Relaxed structures: amorphous SiO2/HfO2 with an oxide layer of 50% Lu and 50% Th

Each slab has the added oxide between SiO2 below and HfO2 above. Learned potentials melted, quenched and relaxed it. DFT then relaxed only its middle, for up to 12 steps.

A slab (Hf24Lu4O110Si24Th4), relaxed in r2SCAN:
166
Lattice="10.5 0 0 0 10.5 0 0 0 29" pbc="T T F"
O 3.919 6.022 5.049
O 6.755 5.609 5.059
O 9.316 6.219 5.066
O 10.026 8.776 5.065
O 8.464 3.611 5.233
O 1.366 6.71 5.231
O 8.96 0.891 5.448
Si 8.218 5.173 5.632
Si 10.4 7.28 5.633
O 2.693 2.35 5.746
Si 5.292 5.45 5.732
O 5.055 3.831 5.8
O 0.951 0.298 5.913
Si 9.948 10.167 5.916
Si 2.692 6.386 6.083
Si 8.991 2.382 6.152
O 4.995 1.237 6.44
Si 4.161 2.634 6.418
O 0.071 2.704 6.425
Si 1.38 1.749 6.511
O 3.12 7.67 6.977
O 5.401 6.365 7.099
O 5.299 9.043 7.051
O 2.547 5.173 7.176
O 8.339 5.241 7.251
O 10.437 7.407 7.264
O 9.418 9.768 7.414
O 8.08 2.36 7.506
Si 5.199 0.071 7.566
Si 4.609 7.704 7.634
O 3.86 3.095 7.94
O 1.715 1.569 8.075
O 6.625 0.3 8.274
Si 9.597 8.398 8.264
O 3.906 0.121 8.545
Si 3.162 4.442 8.504
O 8.208 7.57 8.533
Si 8.342 5.941 8.692
Si 7.864 1.315 8.779
Si 2.521 0.687 9.134
O 4.922 7.586 9.225
O 1.408 10.018 9.291
O 9.29 0.723 9.427
O 4.297 5.096 9.421
O 9.753 5.555 9.417
O 1.829 4.438 9.518
O 6.943 5.659 9.565
O 9.973 8.705 9.795
Si 5.421 6.16 9.911
O 7.363 2.204 10.041
Si 10.474 10.242 10.058
Si 0.59 5.235 10.303
O 2.75 1.498 10.448
O 1.343 6.422 11.123
O 0.055 4.225 11.49
O 5.009 6.352 11.468
O 0.384 10.439 11.598
Si 7.494 2.127 11.656
O 8.162 0.739 12.145
Lu 2.993 5.27 12.091
O 6.005 2.095 12.228
O 3.703 3.26 12.159
O 8.242 3.415 12.288
Lu 2.584 1.215 12.44
O 8.809 6.046 12.378
O 3.156 9.557 12.357
Si 9.371 4.525 12.581
O 8.529 8.726 12.724
Th 4.978 8.257 12.899
Th 1.124 8.677 12.93
Si 4.887 2.794 13.131
O 3.039 7.013 13.431
Si 8.249 7.224 13.391
Si 8.028 10.185 13.387
O 6.677 7.067 13.648
O 1.973 4.473 13.732
O 6.427 10.021 13.769
O 1.377 0.284 13.939
O 4.197 1.571 14.007
O 5.485 3.985 14.026
O 9.878 4.398 14.137
O 9.013 0.113 14.588
O 9.176 7.218 14.687
Si 0.886 4.326 14.864
O 1.304 8.36 15.104
O 4.293 8.533 15.131
Hf 2.87 7.142 15.511
Th 4.978 0.134 15.725
Th 0.377 0.759 15.746
O 0.911 2.931 15.689
O 1.012 5.63 15.901
Hf 5.471 4.327 15.953
O 3.913 5.488 16.021
O 5.91 2.294 16.352
Lu 9.134 6.244 16.469
O 7.089 5.283 16.591
O 6.656 9.617 16.618
O 2.29 10.384 16.956
O 2.664 7.466 17.701
O 9.921 4.642 17.855
O 10.293 10.405 17.873
O 0.04 7.434 17.977
O 5.022 0.434 18.147
O 5.125 4.041 18.118
Lu 1.301 5.678 18.107
O 7.941 7.323 18.074
Hf 1.41 9.088 18.162
Hf 6.35 2.138 18.319
O 5.436 7.38 18.296
Hf 6.686 9.107 18.485
Hf 6.693 5.657 18.634
O 7.686 0.739 18.713
O 7.573 3.617 18.878
O 2.867 2.224 19.509
O 2.904 5.557 19.526
Hf 9.413 0.297 19.631
Hf 3.971 7.406 19.591
O 2.831 9.238 19.614
Hf 3.865 0.498 19.747
Hf 9.362 4.054 19.659
Hf 9.329 7.416 19.678
Hf 3.953 3.876 19.765
O 8.188 9.095 19.884
O 10.173 2.181 20.043
O 8.13 5.764 20.038
O 0.196 5.693 20.138
O 0.224 9.139 20.102
O 5.327 9.196 20.142
O 5.367 2.167 20.151
O 5.337 5.659 20.201
O 4.202 0.424 21.803
O 9.452 0.43 21.801
O 4.206 3.925 21.803
O 9.455 3.931 21.802
O 4.207 7.43 21.806
O 9.459 7.423 21.804
O 1.477 0.424 21.997
O 6.726 0.426 22
O 1.48 3.925 21.999
O 6.73 3.926 21.997
O 1.485 7.424 21.997
O 6.733 7.423 21.999
Hf 0.363 2.175 22.284
Hf 5.612 2.176 22.287
Hf 0.365 5.676 22.287
Hf 5.616 5.675 22.288
Hf 0.365 9.173 22.284
Hf 5.613 9.174 22.288
Hf 2.948 0.423 23.386
Hf 8.197 0.425 23.385
Hf 2.948 3.922 23.387
Hf 8.2 3.925 23.387
Hf 2.951 7.424 23.389
Hf 8.202 7.424 23.387
O 1.799 2.172 23.813
O 4.239 2.174 23.756
O 7.049 2.177 23.814
O 9.49 2.178 23.753
O 1.801 5.675 23.817
O 4.243 5.672 23.756
O 7.053 5.674 23.816
O 9.493 5.675 23.759
O 1.8 9.173 23.813
O 4.243 9.176 23.761
O 7.051 9.174 23.814
O 9.492 9.177 23.752

A slab (Hf24Lu4O110Si24Th4), relaxed in r2SCAN:
166
Lattice="10.5 0 0 0 10.5 0 0 0 29" pbc="T T F"
O 10.09 9.16 5.233
O 9.346 1.275 5.317
O 10.116 6.56 5.303
O 9.196 4.045 5.449
O 2.081 8.043 5.542
Si 0.441 7.893 5.814
O 7.469 5.895 5.983
Si 9.2 10.285 6.009
Si 9.087 5.543 6.094
O 4.703 9.292 6.133
O 7.614 9.796 6.105
Si 9.341 2.633 6.238
O 5.853 1.203 6.299
O 4.55 5.86 6.29
Si 3.198 8.731 6.615
Si 6.062 10.117 6.644
O 5.995 3.833 6.76
Si 6.083 5.442 6.756
O 0.166 2.857 7.14
Si 6.465 2.39 7.242
O 8.076 2.392 7.218
O 2.293 9.936 7.209
O 10.027 10.475 7.414
Si 3.392 6.002 7.491
O 0.282 7.858 7.456
O 1.754 5.787 7.557
O 9.614 5.577 7.671
O 3.493 7.612 7.767
Si 1.002 10.329 8.109
O 6.267 6.156 8.199
Si 0.398 6.431 8.266
O 6.15 9.936 8.261
O 3.85 4.76 8.461
O 1.461 1.271 8.69
Si 0.568 2.601 8.682
O 6.029 2.026 8.76
O 1.452 3.757 9.347
Si 6.236 0.579 9.419
O 1.028 9.417 9.467
O 9.69 2.603 9.584
Si 2.995 4.155 9.722
Si 6.569 6.127 9.825
O 0.306 6.449 9.829
O 7.731 0.623 10.098
O 7.867 5.27 10.227
O 6.84 7.714 10.279
O 3.679 2.854 10.416
O 9.307 8.626 10.509
O 5.173 0.503 10.634
Si 9.016 1.513 10.579
O 2.761 5.467 10.622
O 5.272 5.707 10.745
Si 0.159 9.475 10.82
O 10.192 0.525 11.021
Lu 9.796 5.264 11.131
Si 7.971 8.215 11.287
Si 4.16 1.652 11.422
Si 3.92 6.129 11.582
O 3.813 7.709 11.814
O 8.536 2.267 11.916
O 3.029 0.735 12.084
O 8.46 6.889 12.215
O 0.802 9.059 12.238
O 7.662 9.303 12.425
O 5.25 2.207 12.495
O 1.037 3.858 12.711
O 0.606 6.298 12.871
Th 6.85 0.82 13.003
O 3.328 5.404 12.963
O 8.573 4.575 13.2
Th 3.084 9.242 13.233
Si 1.75 5.211 13.311
Si 7.632 5.875 13.271
O 6.057 5.945 13.355
Lu 9.864 2.91 13.526
O 5.206 10.062 13.831
Th 10.068 8.021 14.132
O 9.153 1.162 14.403
O 8.025 6.627 14.697
O 1.532 8.328 14.764
O 3.998 7.29 14.93
O 1.764 5.256 14.992
O 7.026 0.582 15.437
Hf 5.71 6.479 15.367
O 10.096 3.805 15.569
O 3.312 9.865 15.615
O 2.146 2.807 15.722
Si 8.636 0.468 15.785
O 9.346 9.514 15.809
Si 1.194 4.073 15.929
Hf 5.252 10.086 15.874
O 6.724 4.659 15.955
O 6.302 8.29 16.02
Hf 8.663 5.317 16.198
O 10.18 6.734 16.151
Th 2.755 7.897 16.709
O 4.801 1.405 16.845
O 8.738 1.37 17.159
Hf 3.131 2.316 17.433
O 4.972 6.481 17.401
Lu 6.382 2.951 17.608
O 1.079 4.282 17.57
O 7.936 6.598 17.64
O 4.403 3.834 17.782
O 8.454 4.013 17.823
Lu 9.726 8.147 17.807
O 1.169 9.124 17.785
O 4.724 9.249 17.809
O 1.161 1.514 17.864
O 7.919 9.277 17.962
Hf 10.042 2.628 18.218
Hf 6.351 7.949 18.174
O 2.72 6.467 18.75
O 6.433 1.224 19.039
O 3.182 1.313 19.189
Hf 4.526 5.31 19.186
O 9.98 6.45 19.217
Hf 1.224 10.454 19.298
Hf 4.67 0.038 19.407
Hf 8.104 0.126 19.394
Hf 1.192 5.358 19.402
Hf 8.093 5.394 19.382
O 9.765 1.306 19.61
O 6.414 4.04 19.58
O 6.331 6.536 19.629
O 10.011 3.957 19.82
O 9.93 9.309 19.776
O 2.866 4.157 19.87
O 6.361 9.255 19.884
O 2.918 9.381 19.873
O 1.143 5.194 21.461
O 4.659 5.191 21.463
O 8.148 5.196 21.464
O 1.148 10.446 21.464
O 4.66 10.441 21.469
O 8.16 10.445 21.466
O 1.149 2.67 21.655
O 4.652 2.665 21.653
O 8.149 2.669 21.657
O 1.154 7.92 21.651
O 4.657 7.918 21.656
O 8.155 7.919 21.661
Hf 2.9 3.784 21.942
Hf 6.401 3.788 21.947
Hf 9.898 3.788 21.945
Hf 2.905 9.036 21.948
Hf 9.905 9.04 21.948
Hf 6.407 9.036 21.95
Hf 1.149 1.203 23.046
Hf 4.653 1.203 23.048
Hf 8.152 1.203 23.047
Hf 1.151 6.454 23.041
Hf 4.654 6.45 23.045
Hf 8.153 6.451 23.049
O 2.901 5.161 23.407
O 6.402 5.161 23.421
O 9.898 5.162 23.417
O 2.902 10.412 23.415
O 6.408 10.412 23.419
O 9.905 10.412 23.422
O 2.901 2.352 23.473
O 6.398 2.354 23.476
O 9.899 2.355 23.474
O 2.902 7.601 23.473
O 6.402 7.603 23.478
O 9.907 7.603 23.474

A slab (Hf24Lu4O110Si24Th4), relaxed in r2SCAN:
166
Lattice="10.5 0 0 0 10.5 0 0 0 29" pbc="T T F"
O 8.869 8.301 5.063
O 10.175 5.834 5.184
O 0.759 0.532 5.32
O 6.502 7.397 5.31
O 6.655 10.052 5.313
O 6.299 2.237 5.449
O 0.396 3.266 5.366
O 8.28 4 5.464
O 0.887 8.255 5.625
Si 7.415 8.677 5.707
Si 10.03 7.358 5.751
Si 9.808 4.388 5.859
O 5.803 4.938 5.862
Si 6.811 3.659 6.056
Si 0.844 1.93 6.171
Si 6.358 0.833 6.294
Si 0.954 9.727 6.306
Si 6.037 6.415 6.505
O 2.39 1.992 6.734
O 4.859 0.7 7.01
O 2.43 9.941 6.974
O 4.779 7.23 7.147
O 7.738 0.859 7.193
O 9.678 7.114 7.314
O 7.6 8.695 7.35
O 10.159 9.803 7.328
Si 3.263 0.778 7.444
O 10.222 1.77 7.371
O 9.866 4.404 7.473
O 6.827 3.411 7.652
O 7.197 6.24 7.664
Si 9.21 0.554 7.84
Si 8.287 7.394 8.082
O 2.878 5.903 8.214
O 4.265 3.652 8.471
Si 3.914 7.117 8.49
O 1.578 3.803 8.711
Si 5.781 3.17 8.862
Si 0.117 4.45 8.903
O 3.183 0.87 9.06
Si 2.991 4.517 9.073
O 6.096 1.594 9.209
O 3.194 8.355 9.23
O 8.755 0.587 9.409
O 5.013 6.609 9.566
O 0.231 5.919 9.673
O 8.32 7.492 9.657
Si 7.264 0.819 10.034
O 9.772 3.525 9.968
O 6.17 3.913 10.301
O 3.189 4.691 10.639
O 6.721 9.906 10.628
Si 2.866 0.829 10.661
Th 6.492 7.246 10.906
Si 2.946 8.42 10.856
O 2.235 9.87 11.076
O 2.051 2.068 11.221
Si 0.506 6.401 11.222
O 1.943 7.207 11.318
O 7.352 1.812 11.37
O 4.303 1.021 11.516
Si 9.771 3.732 11.564
Si 6.896 3.382 11.657
O 4.38 8.485 11.675
Lu 3.605 3.251 12.05
O 8.237 4.262 11.98
O 0.292 4.926 12.013
O 9.995 7.395 12.04
O 9.826 2.374 12.433
O 6.033 5.812 12.465
Th 5.78 10.235 12.654
O 5.871 3.218 12.914
O 8.306 0.048 13.15
O 6.977 8.221 13.225
Si 9.066 1.434 13.535
Th 9.252 8.472 13.847
O 3.245 3.675 13.996
O 5.561 1.238 14.302
O 7.97 2.41 14.313
Hf 6.474 6.36 14.254
O 10.296 1.012 14.47
Si 6.302 2.852 14.591
O 8.554 6.532 14.643
O 0.705 3.945 14.794
Lu 9.186 4.386 14.841
O 6.772 4.467 14.967
Si 2.205 3.594 15.207
O 4.918 6.917 15.231
O 2.735 9.949 15.587
O 2.386 2.002 15.796
O 10.207 9.206 15.825
Hf 1.004 0.397 15.878
Hf 4.335 0.914 16.002
O 5.545 2.728 16.095
O 5.279 9.672 16.303
O 2.701 4.548 16.436
Th 3.443 7.856 16.574
O 9.129 3.693 16.696
Lu 5.979 4.416 17.626
O 0.494 0.56 17.765
O 7.471 8.405 17.858
Lu 9.301 9.534 17.898
O 7.673 0.47 18.032
O 4.457 0.893 17.961
O 7.709 5.747 18.017
O 4.317 6.021 17.973
O 1.69 7.503 17.994
Hf 5.98 9.716 18.337
Hf 2.691 4.59 18.398
Hf 9.149 4.329 18.496
O 0.641 5.041 18.455
O 4.172 8.636 18.501
O 7.291 3.286 18.866
O 4.456 3.571 18.9
O 2.143 2.772 19.154
O 9.645 8.041 19.322
Hf 0.676 6.749 19.535
Hf 7.749 7.093 19.522
Hf 0.732 1.389 19.622
Hf 7.873 1.602 19.649
O 9.693 2.716 19.578
Hf 4.019 1.779 19.657
Hf 4.535 7.053 19.743
O 6.141 8.36 19.96
O 9.506 0.256 20.086
O 5.946 0.684 20.058
O 6.045 5.79 20.117
O 2.62 5.905 20.095
O 2.5 0.448 20.162
O 9.364 5.696 20.157
O 4.254 1.647 21.77
O 0.75 1.652 21.771
O 7.758 1.651 21.774
O 0.754 6.903 21.783
O 4.256 6.898 21.779
O 7.761 6.9 21.778
O 0.757 4.375 21.978
O 4.253 4.371 21.968
O 7.759 4.374 21.973
O 0.758 9.622 21.97
O 4.259 9.62 21.965
O 7.762 9.623 21.968
Hf 2.508 0.238 22.25
Hf 6.01 0.238 22.253
Hf 9.509 0.242 22.256
Hf 2.507 5.489 22.266
Hf 6.006 5.489 22.259
Hf 9.508 5.492 22.267
Hf 0.755 2.9 23.36
Hf 4.254 2.9 23.356
Hf 7.756 2.903 23.36
Hf 0.759 8.156 23.365
Hf 4.26 8.154 23.36
Hf 7.761 8.154 23.361
O 2.504 1.607 23.721
O 6.005 1.607 23.726
O 9.506 1.609 23.731
O 2.508 6.861 23.737
O 6.011 6.858 23.731
O 9.508 6.862 23.741
O 2.508 4.049 23.793
O 6.003 4.049 23.783
O 9.505 4.051 23.793
O 2.511 9.303 23.784
O 6.01 9.301 23.782
O 9.509 9.305 23.788

A slab (Hf24Lu4O110Si24Th4), relaxed in r2SCAN:
166
Lattice="10.5 0 0 0 10.5 0 0 0 29" pbc="T T F"
O 4.819 0.511 5.125
O 2.461 5.691 5.288
O 5.513 8.206 5.277
O 7.657 6.452 5.43
O 1.726 8.403 5.391
O 7.354 10.024 5.392
O 10.147 10.12 5.365
O 2.208 0.648 5.453
O 3.628 3.132 5.479
O 5.112 5.533 5.465
O 10.402 6.494 5.658
Si 5.764 9.775 5.72
Si 3.611 1.467 5.801
Si 3.704 4.766 5.891
Si 6.106 6.777 5.868
Si 1.471 6.856 5.926
Si 1.202 9.896 5.871
Si 8.765 9.824 6.209
Si 8.962 6.721 6.4
O 8.879 8.307 6.805
O 5.441 9.821 7.327
O 8.666 0.412 7.399
O 3.866 1.414 7.402
O 8.414 3.063 7.547
O 3.632 4.993 7.512
O 1.766 6.825 7.535
O 6.324 6.992 7.474
O 1.096 9.805 7.475
O 8.94 5.704 7.68
Si 5.03 0.634 8.218
Si 7.987 1.631 8.196
O 6.371 1.542 8.269
Si 3.048 6.274 8.356
Si 8.961 4.293 8.477
O 4.09 7.516 8.555
O 0.792 1.326 8.775
O 0.04 3.918 8.837
Si 5.632 7.22 8.882
Si 0.906 10.248 8.988
O 2.372 3.15 9.434
Si 0.851 2.709 9.568
O 5.635 5.764 9.599
O 10.014 9.713 9.636
O 8.688 1.784 9.656
O 4.618 0.609 9.799
O 7.963 4.478 9.772
O 2.932 5.599 9.847
O 6.386 8.279 9.842
O 2.061 9.654 10.007
O 4.669 3.285 10.212
Si 3.232 4.086 10.397
Si 6.699 5.115 10.588
Si 5.066 1.831 10.829
O 6.637 1.697 11.074
O 0.6 2.404 11.133
Si 8.22 1.846 11.215
Si 9.568 9.713 11.182
Si 7.055 8.048 11.331
O 7.339 6.43 11.403
O 8.611 8.464 11.394
O 1.515 7.457 11.525
Si 1.891 9.048 11.517
O 8.756 0.439 11.79
O 6.232 4.344 11.9
O 2.889 3.984 11.996
O 0.454 9.739 12.048
O 8.751 3.016 12.179
O 4.498 1.61 12.344
O 6.121 8.643 12.469
O 0.069 5.247 12.556
O 2.852 9.506 12.737
Si 0.94 6.622 12.842
Th 0.843 3.067 13.155
Th 8.198 4.972 13.219
Lu 5.169 10.3 13.359
Lu 4.371 3.562 13.604
O 2.224 6.167 13.712
O 0.005 7.629 13.694
O 7.143 0.779 13.939
O 10.09 1.349 13.962
Lu 1.016 9.636 14.285
O 6.361 4.185 14.382
Si 8.655 0.666 14.478
O 2.683 2.402 14.458
O 7.797 6.697 14.572
O 9.344 9.734 14.93
O 8.875 3.907 15.196
O 3.931 4.977 15.353
Lu 5.83 6.329 15.38
O 4.491 10.387 15.373
Hf 2.375 6.553 15.673
O 4.148 7.659 15.769
Hf 7.028 3.033 15.94
O 1.235 8.188 15.886
O 1.42 0.364 16.046
O 8.465 1.358 15.99
O 0.461 5.59 15.95
Th 9.439 7.57 15.997
O 5.03 2.54 16.125
Hf 3.26 1.305 16.206
O 6.197 4.807 16.89
O 6.532 7.576 16.95
Hf 10.109 0.67 16.986
Hf 9.837 4.291 17.019
Hf 5.042 9.086 17.073
O 0.523 2.582 17.173
Hf 4.233 4.298 17.261
O 2.698 5.734 17.536
O 8.055 3.271 17.62
O 8.894 6.019 17.608
O 9.381 9.331 17.647
O 3.025 2.754 17.777
O 6.574 10.104 17.805
O 3.607 10.483 17.793
Th 6.949 6.241 18.848
O 4.267 8.183 18.824
O 9.552 1.063 18.868
O 4.758 5.341 18.986
Hf 1.442 2.841 19.11
O 10.145 3.815 19.136
Hf 7.999 9.949 19.142
Hf 3.094 6.35 19.427
Hf 8.421 2.761 19.534
Hf 2.979 9.712 19.522
O 1.895 0.972 19.836
O 2.092 4.596 19.889
O 1.914 8.081 19.859
O 7.303 8.21 19.894
O 7.227 1.148 19.962
O 7.266 4.375 19.974
O 3.261 2.814 21.566
O 8.514 2.814 21.584
O 3.257 6.313 21.566
O 8.509 6.318 21.584
O 3.263 9.827 21.567
O 8.518 9.824 21.585
O 0.732 2.814 21.771
O 5.988 2.816 21.776
O 0.729 6.313 21.767
O 5.983 6.318 21.77
O 0.734 9.816 21.772
O 5.989 9.819 21.776
Hf 1.845 4.564 22.05
Hf 1.844 8.065 22.049
Hf 1.849 1.066 22.053
Hf 7.103 1.067 22.07
Hf 7.099 4.567 22.066
Hf 7.098 8.067 22.067
Hf 4.508 2.816 23.157
Hf 9.766 2.812 23.167
Hf 4.507 6.316 23.155
Hf 9.763 6.312 23.166
Hf 4.511 9.819 23.155
Hf 9.768 9.814 23.167
O 3.218 1.071 23.528
O 8.472 1.067 23.546
O 3.214 4.567 23.523
O 8.468 4.565 23.54
O 3.215 8.068 23.518
O 8.468 8.067 23.541
O 0.415 1.063 23.587
O 5.658 1.066 23.589
O 0.411 4.563 23.585
O 5.654 4.569 23.584
O 0.411 8.06 23.582
O 5.653 8.066 23.586

A slab (Hf24Lu4O110Si24Th4), relaxed in r2SCAN:
166
Lattice="10.5 0 0 0 10.5 0 0 0 29" pbc="T T F"
O 3.032 5.545 5.039
O 3.666 2.724 5.116
O 1.016 7.548 5.073
O 8.821 7.913 5.34
O 10.329 9.98 5.264
O 4.324 0.111 5.5
O 6.169 8.656 5.464
O 1.853 0.997 5.647
O 6.963 6.157 5.704
Si 2.386 6.914 5.721
O 3.54 8.05 5.701
Si 10.304 8.427 5.742
O 9.912 2.078 5.76
Si 3.625 4.202 5.805
Si 3.38 1.358 5.967
Si 7.364 7.682 6.007
Si 4.714 9.126 6.045
Si 0.332 0.782 6.082
O 7.902 3.769 6.192
O 5.187 4.408 6.173
O 10.488 4.592 6.484
Si 6.7 4.818 6.55
Si 9.413 3.357 6.628
O 2.556 3.998 7.029
O 1.871 6.428 7.204
Si 1.29 4.928 7.44
O 10.494 8.426 7.372
O 3.558 1.579 7.574
O 7.48 7.823 7.607
O 4.841 9.188 7.646
O 0.295 0.471 7.686
O 9.469 2.91 8.188
O 6.757 5.049 8.161
Si 10.331 9.633 8.462
O 4.723 3.605 8.788
O 8.766 9.764 8.78
Si 4.378 2.017 8.865
O 5.521 0.864 9.019
O 0.765 4.674 8.961
Si 7.892 8.416 9.034
Si 5.22 9.749 9.14
Si 10.384 3.369 9.451
Si 5.987 4.445 9.459
O 6.515 8.963 9.639
O 0.735 9.398 9.78
O 0.984 2.279 9.91
O 8.65 7.423 10.022
O 3.542 1.885 10.264
O 5.535 5.72 10.412
O 6.452 3.359 10.528
O 4.257 9.531 10.465
O 9.491 3.7 10.75
Si 2.091 1.979 11.042
Si 0.457 9.992 11.279
O 9.507 0.155 11.363
O 1.677 0.552 11.705
Lu 4.822 3.148 11.881
Th 9.584 6.639 11.931
Si 4.863 9.073 11.943
Si 5.71 6.254 11.959
O 2.523 3.111 12.116
O 4.595 7.456 12.074
O 6.374 9.405 12.21
Lu 7.672 0.509 12.35
Si 9.236 3.229 12.352
O 0.644 8.814 12.397
O 1.353 6.011 12.509
O 7.183 6.51 12.538
O 5.106 1.37 12.734
O 7.832 2.589 12.652
O 5.011 5.072 12.936
O 10.48 2.335 12.975
O 9.598 4.649 13.036
O 3.995 9.622 13.27
Lu 1.22 4.106 13.621
Th 2.143 7.604 13.826
Si 4.646 0.504 14.02
O 9.435 7.182 13.978
O 8.797 10.455 14.033
Th 0.44 0.567 14.546
Si 4.678 5.215 14.631
O 6.064 0.463 14.807
O 3.732 3.877 14.798
O 3.835 6.554 14.8
O 3.44 1.096 14.922
O 1.252 5.651 15.242
Th 7.827 6.786 15.349
O 1.273 2.545 15.39
O 6.081 5.232 15.398
O 1.67 9.115 15.432
O 9.311 4.521 15.68
Hf 7.736 10.457 15.737
O 6.407 8.578 15.825
O 9.43 1.308 16.076
O 8.937 8.801 16.057
Hf 3.084 2.616 16.266
Si 0.088 5.338 16.285
O 10.001 6.655 17.057
Hf 9.124 3.004 17.154
O 4.617 1.842 17.303
O 7.321 1.939 17.308
Lu 2.36 8.667 17.429
O 0.463 4.295 17.535
O 4.129 9.845 17.476
O 4.03 4.299 17.554
O 7.612 4.379 17.707
Hf 5.789 8.67 17.723
O 0.463 9.628 17.804
O 7.593 9.918 17.788
Hf 5.851 3.317 17.986
O 7.368 7.279 17.959
Hf 9.235 8.519 18.046
O 2.205 1.602 18.178
O 4.48 7.288 18.152
O 2.01 6.814 18.479
O 9.506 1.842 18.839
Hf 4.069 0.689 18.97
Hf 3.773 5.66 19.016
Hf 0.673 0.61 19.116
Hf 7.617 0.833 19.193
Hf 0.497 5.668 19.152
Hf 7.767 5.748 19.2
O 5.858 2.01 19.496
O 5.78 4.855 19.526
O 9.441 7.06 19.482
O 5.783 9.89 19.534
O 2.397 9.918 19.58
O 9.3 4.506 19.656
O 2.191 4.578 19.707
O 9.245 9.915 19.67
O 0.544 0.545 21.265
O 4.051 0.547 21.26
O 7.554 0.541 21.269
O 0.54 5.793 21.265
O 4.05 5.792 21.261
O 7.546 5.792 21.265
O 4.053 8.522 21.445
O 0.544 3.268 21.454
O 4.047 3.271 21.454
O 7.545 3.264 21.454
O 0.549 8.521 21.457
O 7.554 8.517 21.456
Hf 2.295 4.388 21.747
Hf 5.798 4.389 21.748
Hf 9.294 4.387 21.747
Hf 2.301 9.64 21.743
Hf 5.805 9.64 21.743
Hf 9.301 9.64 21.754
Hf 0.547 1.804 22.846
Hf 4.049 1.805 22.843
Hf 7.547 1.803 22.85
Hf 0.545 7.054 22.846
Hf 4.048 7.057 22.838
Hf 7.547 7.052 22.847
O 2.303 0.516 23.211
O 5.799 0.516 23.213
O 9.302 0.515 23.226
O 2.296 5.768 23.211
O 5.799 5.766 23.217
O 9.296 5.763 23.217
O 2.296 2.957 23.274
O 5.796 2.958 23.278
O 9.295 2.955 23.274
O 2.302 8.207 23.268
O 5.796 8.208 23.269
O 9.298 8.205 23.282
